Relaxed structures: NiSb on ZnS(110)

The contact is strained to fit the semiconductor's face, in one or more orientations, and the learned potential PET-MAD chose the terminations. DFT then relaxed each cell, with the semiconductor's middle held.

A periodic cell with two interfaces (Ni12S26Sb16Zn26), relaxed in r2SCAN:
80
Lattice="3.8099 5.388 0 -3.8099 5.388 0 -0.0154 -2.7382 38.8132" pbc="T T T"
Zn -1.905 2.694 0
Zn 1.905 2.694 0
S 0 4.041 0
S 0 9.429 0
Zn 0 0 1.905
Zn 0 5.388 1.905
S -1.905 6.735 1.905
S 1.905 6.735 1.905
Zn -1.905 2.694 3.81
Zn 1.905 2.694 3.81
S 0 4.041 3.81
S 0 9.429 3.81
Zn -0.002 -0.005 5.715
Zn -0.002 5.387 5.71
S -1.907 6.733 5.711
S 1.904 6.733 5.711
Zn -1.907 2.691 7.609
Zn 1.9 2.691 7.609
S -0.004 4.043 7.612
S -0.004 9.429 7.622
Zn -0.006 5.375 9.531
S -1.912 6.724 9.517
S 1.901 6.724 9.517
Zn -0.006 -0.023 9.552
Zn -1.914 2.869 11.23
Zn 1.9 2.869 11.231
S -0.007 4.111 11.457
S -0.007 9.488 11.486
Sb -1.505 1.66 13.879
Sb 1.484 1.66 13.879
Sb -0.013 4.408 14.809
Sb -0.013 9.621 14.822
Ni -1.864 2.994 16.048
Ni 1.839 2.995 16.049
Ni -1.97 5.666 16.018
Ni 1.945 5.667 16.017
Sb -0.012 7.029 17.084
Sb -0.012 1.622 17.206
Sb -1.917 4.338 18.215
Sb 1.892 4.338 18.215
Ni -0.012 5.707 19.34
Ni -0.013 0.266 19.438
Ni -0.013 2.987 19.386
Ni -0.012 8.375 19.392
Sb -1.916 1.643 20.566
Sb 1.891 1.643 20.566
Sb -0.013 4.345 21.574
Sb -0.013 -1.06 21.694
Ni 1.839 2.979 22.75
Ni -1.867 5.695 22.747
Ni 1.841 5.695 22.748
Ni -1.865 2.979 22.75
Sb -0.013 1.561 23.955
Sb -0.013 7.107 23.987
Sb -1.508 4.332 24.906
Sb 1.484 4.33 24.907
S -0.016 1.359 27.325
S -0.016 6.76 27.347
Zn -1.923 5.521 27.583
Zn 1.89 5.523 27.584
Zn -0.015 2.622 29.259
S -1.917 3.985 29.294
S 1.886 3.985 29.294
Zn -0.016 8.027 29.275
S -0.015 1.302 31.191
Zn -1.919 5.341 31.203
Zn 1.889 5.341 31.203
S -0.015 6.693 31.196
Zn -0.015 2.645 33.098
S -1.92 3.995 33.101
S 1.889 3.995 33.101
Zn -0.015 8.035 33.101
S -0.015 1.303 35.003
Zn -1.92 5.344 35.003
Zn 1.89 5.344 35.003
S -0.015 6.691 35.003
Zn -0.015 2.65 36.908
S -1.92 3.997 36.908
S 1.89 3.997 36.908
Zn -0.015 8.038 36.908

A periodic cell with two interfaces (Ni18S42Sb24Zn42), relaxed in r2SCAN:
126
Lattice="3.8099 5.388 0 -7.6198 5.388 0 -3.1986 3.5689 41.3565" pbc="T T T"
Zn -1.905 2.694 0
Zn 1.905 2.694 0
S -3.81 4.041 0
S 0 4.041 0
Zn -1.905 8.082 0
S -3.81 9.429 0
Zn -3.81 5.388 1.905
Zn 0 5.388 1.905
S -5.715 6.735 1.905
S -1.905 6.735 1.905
S 1.905 6.735 1.905
Zn -3.81 10.776 1.905
Zn -1.905 2.694 3.81
S -3.81 4.041 3.81
S 0 4.041 3.81
Zn -5.715 8.082 3.81
Zn -1.905 8.082 3.81
S -3.81 9.429 3.81
Zn -3.81 5.376 5.723
Zn 0.004 5.377 5.733
S -5.716 6.726 5.698
S -1.906 6.724 5.704
S 1.9 6.743 5.735
Zn -3.82 10.779 5.711
S -3.816 4.038 7.63
Zn -5.72 8.088 7.575
Zn -1.909 8.075 7.592
S -3.814 9.437 7.613
Zn -1.91 2.685 7.665
S -0.003 4.046 7.653
S -5.716 6.715 9.472
S -1.9 6.698 9.498
Zn -3.842 10.807 9.528
Zn 0.006 5.343 9.63
Zn -3.806 5.358 9.573
S 1.878 6.757 9.606
Zn -5.742 8.39 10.998
Zn -1.894 8.392 11.005
Zn -1.944 2.864 11.42
S -3.809 9.489 11.425
S -3.847 4.141 11.519
S 0.002 4.085 11.575
Sb 1.57 7.243 14.166
Sb -3.443 6.298 14.29
Sb -4.972 9.845 14.365
Sb -6.712 6.998 15.028
Sb -0.636 5.168 15.128
Sb -1.726 8.719 15.08
Ni -1.1 2.846 16.284
Ni -4.854 5.65 16.319
Ni 0.168 7.371 16.33
Ni -6.253 9.166 16.447
Ni -3.517 10.155 16.384
Ni -2.341 6.577 16.553
Sb -2.988 4.253 17.448
Sb -4.272 7.905 17.483
Sb -5.526 11.425 17.505
Sb -6.115 5.173 18.584
Sb -1.032 7 18.637
Sb -7.513 8.727 18.58
Ni -4.226 3.839 19.741
Ni -1.708 4.729 19.719
Ni -8.064 6.473 19.747
Ni -5.548 7.404 19.701
Ni -2.998 8.341 19.747
Ni 0.811 5.606 19.757
Sb -2.299 2.491 20.858
Sb -3.557 6.101 20.869
Sb -4.994 9.613 20.882
Sb -0.469 5.14 22.03
Sb -6.768 6.933 21.971
Sb -1.745 8.811 21.977
Ni 0.185 7.477 22.926
Ni -3.737 10.058 23.017
Ni -4.78 5.659 23.052
Ni -8.702 8.249 23.138
Ni -2.317 6.581 23.161
Ni -6.188 9.13 23.212
Sb -2.961 4.246 24.344
Sb -5.749 11.463 24.35
Sb -4.186 7.89 24.466
Sb -6.212 5.282 25.081
Sb -0.918 7.232 25.203
Sb -7.31 8.065 25.311
S -1.332 5.013 27.931
S -5.105 10.352 27.87
S -5.105 4.986 28.032
Zn -7.048 9.121 28.024
Zn -3.191 3.882 28.444
Zn -3.229 9.268 28.449
S -7.038 7.638 29.847
Zn -5.099 11.612 29.816
Zn -1.291 6.234 29.875
Zn -5.137 6.303 29.929
S -3.199 7.596 29.979
S 0.613 7.577 29.952
S -5.109 4.928 31.84
S -1.302 4.918 31.822
Zn -7.016 8.955 31.784
S -5.108 10.314 31.793
Zn -3.205 3.565 31.86
Zn -3.204 8.967 31.88
Zn -5.112 6.269 33.743
Zn -1.297 6.254 33.732
S -7.013 7.619 33.71
S 0.607 7.603 33.747
Zn -5.104 11.646 33.711
S -3.201 7.607 33.758
Zn -3.2 3.57 35.646
S -5.105 4.918 35.645
Zn -7.009 8.952 35.631
S -8.914 10.301 35.642
S -5.107 10.309 35.631
Zn -3.202 8.964 35.652
Zn -5.104 6.263 37.547
Zn -1.294 6.263 37.547
S -7.009 7.61 37.547
S -3.199 7.61 37.547
Zn -5.104 11.651 37.547
S -7.009 12.998 37.547
Zn -3.199 3.569 39.452
S -5.104 4.916 39.452
Zn -7.009 8.957 39.452
Zn -3.199 8.957 39.452
S -8.913 10.304 39.452
S -5.104 10.304 39.452

A periodic cell with two interfaces (Ni24S60Sb32Zn60), relaxed in r2SCAN:
176
Lattice="3.8099 5.388 0 -11.4297 5.388 0 3.1937 -3.7901 44.6026" pbc="T T T"
Zn -5.715 2.694 0
Zn -1.905 2.694 0
Zn 1.905 2.694 0
S -7.62 4.041 0
S -3.81 4.041 0
S 0 4.041 0
Zn -5.715 8.082 0
S -7.62 9.429 0
Zn 0 0 1.905
S -1.905 1.347 1.905
Zn -7.62 5.388 1.905
Zn -3.81 5.388 1.905
Zn 0 5.388 1.905
S -9.525 6.735 1.905
S -5.715 6.735 1.905
S -1.905 6.735 1.905
Zn -5.715 2.694 3.81
Zn -1.905 2.694 3.81
Zn 1.905 2.694 3.81
S -7.62 4.041 3.81
S -3.81 4.041 3.81
S 0 4.041 3.81
Zn -5.715 8.082 3.81
S -7.62 9.429 3.81
Zn 0.004 0.002 5.711
S -1.901 1.349 5.716
Zn -7.617 5.388 5.714
Zn -3.806 5.39 5.713
Zn 0.003 5.391 5.711
S -9.521 6.737 5.72
S -5.712 6.736 5.718
S -1.901 6.739 5.721
Zn -5.709 2.689 7.64
Zn -1.898 2.692 7.628
Zn 1.912 2.687 7.638
S -7.615 4.037 7.616
S -3.803 4.04 7.616
S 0.008 4.04 7.611
S 3.817 4.037 7.61
Zn -5.709 8.074 7.634
Zn 0.01 0.002 9.496
S -1.894 1.36 9.538
Zn -7.612 5.383 9.51
Zn -3.799 5.389 9.508
Zn 0.01 5.395 9.498
S -5.707 6.739 9.545
S 1.915 1.356 9.552
S -1.895 6.749 9.557
S -7.611 4.024 11.426
S -3.797 4.039 11.428
S 0.016 4.038 11.41
S 3.823 4.026 11.405
Zn -5.699 2.681 11.533
Zn -1.889 2.691 11.497
Zn 1.916 2.679 11.524
Zn -5.708 8.059 11.51
Zn 0.031 0.341 12.914
Zn 0.018 5.737 12.929
Zn -7.626 5.718 12.956
Zn -3.795 5.741 12.954
S -1.874 1.421 13.424
S 1.913 1.433 13.468
S -5.717 6.809 13.451
S -1.882 6.813 13.48
Sb 1.578 4.088 16.741
Sb -8.702 4.26 16.74
Sb -3.069 1.64 16.797
Sb -4.117 6.709 16.788
Sb -0.154 0.806 17.741
Sb -5.856 3.509 17.782
Sb -1.288 4.848 17.799
Sb -6.992 7.521 17.77
Ni 1.436 -0.951 18.947
Ni -1.876 2.397 18.944
Ni 0.452 3.257 18.936
Ni -7.594 5.082 18.945
Ni -4.289 1.753 19.027
Ni 2.849 3.913 18.96
Ni -5.266 5.947 18.969
Ni -2.864 6.609 19.009
Sb 2.133 1.474 19.924
Sb -3.585 4.169 19.969
Sb 1.194 5.519 20.052
Sb -4.529 8.22 20.065
Sb -0.719 2.828 21.216
Sb 4.058 4.183 21.228
Sb -6.434 5.513 21.228
Sb -1.672 6.878 21.279
Ni 0.951 1.14 22.299
Ni 3.323 1.82 22.261
Ni -4.773 3.842 22.349
Ni -2.397 4.507 22.294
Ni -0.007 5.183 22.323
Ni -5.72 7.879 22.326
Ni -1.427 0.472 22.354
Ni -7.144 3.162 22.388
Sb 2.615 -0.529 23.422
Sb -3.105 2.151 23.427
Sb 1.654 3.488 23.368
Sb -4.065 6.188 23.423
Sb 4.517 2.151 24.585
Sb -1.207 4.85 24.596
Sb -0.235 0.816 24.679
Sb -5.958 3.508 24.725
Ni 0.465 3.232 25.636
Ni 2.849 3.764 25.624
Ni 1.444 -0.962 25.677
Ni -4.274 1.725 25.706
Ni -1.948 2.586 25.694
Ni -7.657 5.288 25.708
Ni -5.256 5.933 25.692
Ni -2.859 6.459 25.701
Sb -2.53 0.14 26.845
Sb 2.034 1.475 26.871
Sb -8.267 2.845 26.883
Sb -3.674 4.172 26.898
Sb 4.09 3.675 27.849
Sb -0.78 3.344 27.854
Sb -6.535 6.113 27.904
Sb -1.565 6.276 27.911
S -2.526 3.028 31.133
S 1.308 3.033 31.128
S -6.337 3.057 31.136
S 5.12 3.035 31.194
Zn -4.443 1.944 31.621
Zn -0.608 1.964 31.652
Zn 3.205 1.956 31.681
Zn -4.403 7.342 31.691
Zn 1.297 -1.083 33.117
Zn -6.327 4.292 33.085
Zn -2.518 4.279 33.079
Zn 1.296 4.294 33.07
S -0.612 0.263 33.178
S 3.203 0.261 33.201
S -4.417 5.634 33.194
S -0.616 5.64 33.161
S -2.518 2.962 35.049
S 1.293 2.973 35.046
Zn -4.422 1.603 35.084
Zn -0.61 1.612 35.098
Zn 3.198 1.619 35.111
S -6.325 2.964 35.052
S 5.106 2.968 35.069
Zn -4.419 6.997 35.105
Zn 1.293 -1.089 36.978
S -4.425 0.257 36.981
S -0.612 0.259 36.987
S 3.198 0.258 36.994
Zn -6.328 4.293 36.967
Zn -2.518 4.291 36.964
Zn 1.291 4.298 36.964
S -4.422 5.642 36.991
S 1.291 -2.438 38.887
Zn -4.424 1.601 38.888
Zn -0.614 1.604 38.892
Zn 3.195 1.605 38.895
S -6.329 2.95 38.882
S -2.52 2.951 38.881
S 1.29 2.953 38.88
Zn -4.423 6.991 38.893
Zn 1.289 -1.096 40.793
S -4.426 0.251 40.793
S -0.616 0.251 40.793
S 3.194 0.251 40.793
Zn -6.331 4.292 40.793
Zn -2.521 4.292 40.793
Zn 1.289 4.292 40.793
S -4.426 5.639 40.793
S 1.289 -2.443 42.698
Zn -4.426 1.598 42.698
Zn -0.616 1.598 42.698
Zn 3.194 1.598 42.698
S -6.331 2.945 42.698
S -2.521 2.945 42.698
S 1.289 2.945 42.698
Zn -4.426 6.986 42.698
